Relaxed surfaces of GeZn3Ni4 (Im-3m)

Miller indices refer to the conventional cell with roughly a = 5.7 Å. A slab's termination, or an adsorbate's site, needn't be the most stable one. Unless it was free, the lattice is the bulk crystal's, which may come from another functional.

A (110) slab (3 Ge, 12 Ni and 9 Zn atoms), relaxed in r2SCAN with the first 8 atoms held:
24
Lattice="4.9527 0 0 -1.6509 4.6694 0 0 0 24.0896" pbc="T T F"
Zn 0 0 11.034
Ni 2.476 0 11.034
Ni -0.825 2.335 11.034
Ge 1.651 2.335 11.034
Ni 0.825 1.167 13.056
Zn 3.302 1.167 13.056
Zn 0 3.502 13.056
Ni 2.476 3.502 13.056
Ge 0 0 6.897
Zn 1.651 2.335 6.909
Ni 2.476 0 7.07
Ni -0.825 2.335 7.07
Zn 3.337 1.143 9.019
Ni 0.852 1.205 9.029
Zn -0.035 3.527 9.019
Ni 2.449 3.464 9.029
Ge 0 0 14.997
Ni 2.476 0 15.11
Ni -0.825 2.335 15.11
Zn 1.651 2.335 15.061
Ni 0.759 1.074 16.919
Ni 2.543 3.596 16.919
Zn 3.222 1.224 17.26
Zn 0.08 3.446 17.26

A (211) slab (5 Ge, 20 Ni and 15 Zn atoms), relaxed in r2SCAN:
40
Lattice="4.9527 0 0 0 8.0877 0 0 0 25.6535" pbc="T T F"
Zn 0.02 2.092 7.06
Ni 2.457 1.925 7.342
Zn 3.292 4.099 8.005
Ge 3.353 7.997 8.091
Ni 0.83 0.067 8.232
Ni 0.822 3.959 8.361
Zn 1.766 6.07 9.089
Ni 4.267 6.061 9.236
Ni 4.124 2.064 9.379
Zn 1.652 1.987 9.5
Zn 4.943 0.001 10.494
Ge 0.011 4.078 10.54
Ni 2.516 4.112 10.454
Ni 2.486 8.018 10.508
Zn 3.28 2.026 11.645
Ni 0.909 6.087 11.631
Zn 3.373 6.067 11.649
Ni 0.795 2.023 11.72
Ge 1.651 0.002 12.827
Ni 4.127 0.005 12.827
Ni 4.127 4.043 12.827
Zn 1.651 4.06 12.827
Ni 2.507 2.023 13.933
Zn 0.022 2.026 14.009
Ni 2.393 6.087 14.022
Zn 4.881 6.067 14.005
Ge 3.291 4.078 15.114
Ni 0.816 8.018 15.146
Zn 3.312 0.001 15.159
Ni 0.786 4.112 15.2
Zn 1.65 1.987 16.154
Ni 4.13 2.064 16.274
Ni 3.987 6.061 16.418
Zn 1.536 6.07 16.565
Ni 2.48 3.959 17.293
Ni 2.471 0.067 17.422
Zn 0.01 4.099 17.649
Ge 4.901 7.997 17.563
Ni 0.844 1.925 18.311
Zn 3.282 2.092 18.593

A (321) slab (7 Ge, 28 Ni and 21 Zn atoms), relaxed in r2SCAN with the first 24 atoms held:
56
Lattice="4.9527 0 0 -1.6509 12.3541 0 0 0 25.4432" pbc="T T F"
Zn 0 1.324 10.811
Ni 2.476 1.324 10.811
Ni -0.825 7.501 10.811
Zn 1.651 7.501 10.811
Zn 0 5.295 11.575
Ni 2.476 5.295 11.575
Ni -0.825 11.472 11.575
Ge 1.651 11.472 11.575
Ni 0.825 3.089 12.339
Zn 3.302 3.089 12.339
Zn 0 9.266 12.339
Ni 2.476 9.266 12.339
Zn 1.651 0.882 13.104
Ni 4.127 0.882 13.104
Ni 0.825 7.059 13.104
Ge 3.302 7.059 13.104
Zn 1.651 4.853 13.868
Ni 4.127 4.853 13.868
Ni 0.825 11.03 13.868
Zn 3.302 11.03 13.868
Ge 0 2.647 14.632
Ni 2.476 2.647 14.632
Ni -0.825 8.824 14.632
Zn 1.651 8.824 14.632
Ge -1.606 12.264 7.103
Ni 0.817 12.262 7.254
Zn 1.697 10.053 7.68
Ni -0.791 10.031 7.875
Zn 3.337 1.821 8.443
Ge 0.047 7.851 8.402
Ni 0.851 1.704 8.602
Ni 2.52 7.942 8.604
Zn 3.348 5.704 9.199
Ni 0.869 5.795 9.343
Ni 2.359 11.894 9.338
Zn -0.105 11.865 9.35
Ge 1.689 3.582 9.854
Ni 4.201 3.525 10.003
Ni 0.844 9.7 10.057
Zn 3.312 9.695 10.078
Ni 2.438 6.631 15.35
Zn 3.328 0.444 15.361
Ni 0.844 0.479 15.417
Zn -0.015 6.583 15.652
Ni 0.767 4.288 16.048
Ge 0.059 10.64 16.022
Ni 2.561 10.609 16.148
Zn 3.224 4.491 16.305
Ni 4.146 2.227 16.762
Ni 0.807 8.574 16.859
Zn 3.257 8.267 17.008
Zn 1.697 2.248 17.11
Ni 0.819 12.31 17.536
Zn 4.924 0.163 17.821
Ni -0.686 10.266 18.1
Zn 1.806 10.219 18.443

A (111) slab (7 Ge, 28 Ni and 21 Zn atoms), relaxed in r2SCAN with the first 20 atoms held:
56
Lattice="8.0877 0 0 4.0438 7.0041 0 0 0 25.5362" pbc="T T F"
Zn 2.022 1.167 11.117
Zn 6.066 1.167 11.117
Zn 4.044 4.669 11.117
Ge 8.088 4.669 11.117
Ni 4.044 2.335 11.943
Ni 8.088 2.335 11.943
Ni 6.066 5.837 11.943
Ni 10.11 5.837 11.943
Ge 0 0 12.768
Zn 4.044 0 12.768
Zn 2.022 3.502 12.768
Zn 6.066 3.502 12.768
Ni 2.022 1.167 13.594
Ni 6.066 1.167 13.594
Ni 4.044 4.669 13.594
Ni 8.088 4.669 13.594
Ge 4.044 2.335 14.419
Zn 8.088 2.335 14.419
Zn 6.066 5.837 14.419
Zn 10.11 5.837 14.419
Ni 5.998 5.89 7.316
Ni 10.177 5.89 7.316
Zn 4.044 0.031 7.676
Ge 8.088 0.05 7.768
Zn 6.148 3.533 7.787
Zn 10.028 3.533 7.787
Ni 4.044 4.633 8.63
Ni 2.036 1.145 8.661
Ni 6.052 1.145 8.661
Ni 8.088 4.773 8.695
Ge 4.044 2.317 9.304
Zn 8.088 2.345 9.288
Zn 6.019 5.838 9.583
Zn 10.156 5.838 9.583
Ni 4.044 0.023 10.29
Ni 2.02 3.454 10.266
Ni 6.068 3.454 10.266
Ni 8.088 0.064 10.354
Ni 8.088 0.057 15.204
Ni 2.032 3.453 15.233
Ni 6.055 3.453 15.233
Ni 4.044 0.045 15.267
Ge 8.088 4.654 15.931
Zn 4.044 4.743 15.956
Zn 2.011 1.147 16.24
Zn 6.076 1.147 16.24
Ni 4.044 2.426 16.776
Ni 8.088 2.366 16.913
Ni 6.096 5.783 16.936
Ni 10.079 5.783 16.936
Ge 8.088 0.049 17.702
Zn 4.044 0.131 17.745
Zn 2.079 3.423 17.834
Zn 6.009 3.423 17.834
Ni 8.088 4.707 18.133
Ni 4.044 4.79 18.23
